Relaxed crystal structures

SnSe2 (P63mc), relaxed in r2SCAN+rVV10:
{"group": "P6_3mc", "cell": {"a": 3.825, "c": 12.455}, "sites": [["Sn", "2b", "1/3", "2/3", 0], ["Se", "2a", 0, 0, 0.1267], ["Se", "2b", "1/3", "2/3", 0.3735]]}

NaSnAs (P63mc), relaxed in r2SCAN+rVV10:
{"group": "P6_3mc", "cell": {"a": 3.979, "c": 12.116}, "sites": [["Na", "2a", 0, 0, 0], ["As", "2b", "1/3", "2/3", 0.1632], ["Sn", "2b", "1/3", "2/3", 0.778]]}

PtS2 (P63mc), relaxed in r2SCAN+rVV10:
{"group": "P6_3mc", "cell": {"a": 3.537, "c": 10.691}, "sites": [["Pt", "2b", "1/3", "2/3", 0], ["S", "2a", 0, 0, 0.1159], ["S", "2b", "1/3", "2/3", 0.3845]]}

KSnSb (P63mc), relaxed in r2SCAN+rVV10:
{"group": "P6_3mc", "cell": {"a": 4.359, "c": 13.229}, "sites": [["K", "2a", 0, 0, 0], ["Sb", "2b", "1/3", "2/3", 0.1892], ["Sn", "2b", "1/3", "2/3", 0.7976]]}

NaSnSb (P63mc), relaxed in optB88-vdW:
{"group": "P6_3mc", "cell": {"a": 4.308, "c": 12.365}, "sites": [["Na", "2a", 0, 0, 0], ["Sb", "2b", "1/3", "2/3", 0.1767], ["Sn", "2b", "1/3", "2/3", 0.7994]]}

NaSnSb (P63mc), relaxed in r2SCAN+rVV10:
{"group": "P6_3mc", "cell": {"a": 4.239, "c": 12.506}, "sites": [["Na", "2a", 0, 0, 0], ["Sb", "2b", "1/3", "2/3", 0.179], ["Sn", "2b", "1/3", "2/3", 0.7989]]}

NaPbAs (P63mc), relaxed in r2SCAN:
{"group": "P6_3mc", "cell": {"a": 4.164, "c": 12.169}, "sites": [["Na", "2a", 0, 0, 0], ["As", "2b", "1/3", "2/3", 0.1408], ["Pb", "2b", "1/3", "2/3", 0.7599]]}

LiPbAs (P63mc), relaxed in r2SCAN:
{"group": "P6_3mc", "cell": {"a": 4.15, "c": 12.015}, "sites": [["Li", "2a", 0, 0, 0], ["As", "2b", "1/3", "2/3", 0.0756], ["Pb", "2b", "1/3", "2/3", 0.7051]]}

NaPbSb (P63mc), relaxed in r2SCAN+rVV10:
{"group": "P6_3mc", "cell": {"a": 4.409, "c": 12.074}, "sites": [["Na", "2a", 0, 0, 0], ["Sb", "2b", "1/3", "2/3", 0.1598], ["Pb", "2b", "1/3", "2/3", 0.7873]]}

Tl2S (P63mc), relaxed in r2SCAN:
{"group": "P6_3mc", "cell": {"a": 4.144, "c": 12.783}, "sites": [["S", "2b", "1/3", "2/3", 0], ["Tl", "2a", 0, 0, 0.1315], ["Tl", "2b", "1/3", "2/3", 0.368]]}

NaSnBi (P63mc), relaxed in r2SCAN+rVV10:
{"group": "P6_3mc", "cell": {"a": 4.429, "c": 11.504}, "sites": [["Sn", "2a", 0, 0, 0], ["Na", "2b", "1/3", "2/3", 0.1824], ["Bi", "2b", "1/3", "2/3", 0.8681]]}

PtSe2 (P63mc), relaxed in r2SCAN+rVV10:
{"group": "P6_3mc", "cell": {"a": 3.705, "c": 11.083}, "sites": [["Pt", "2b", "1/3", "2/3", 0], ["Se", "2a", 0, 0, 0.1188], ["Se", "2b", "1/3", "2/3", 0.3817]]}
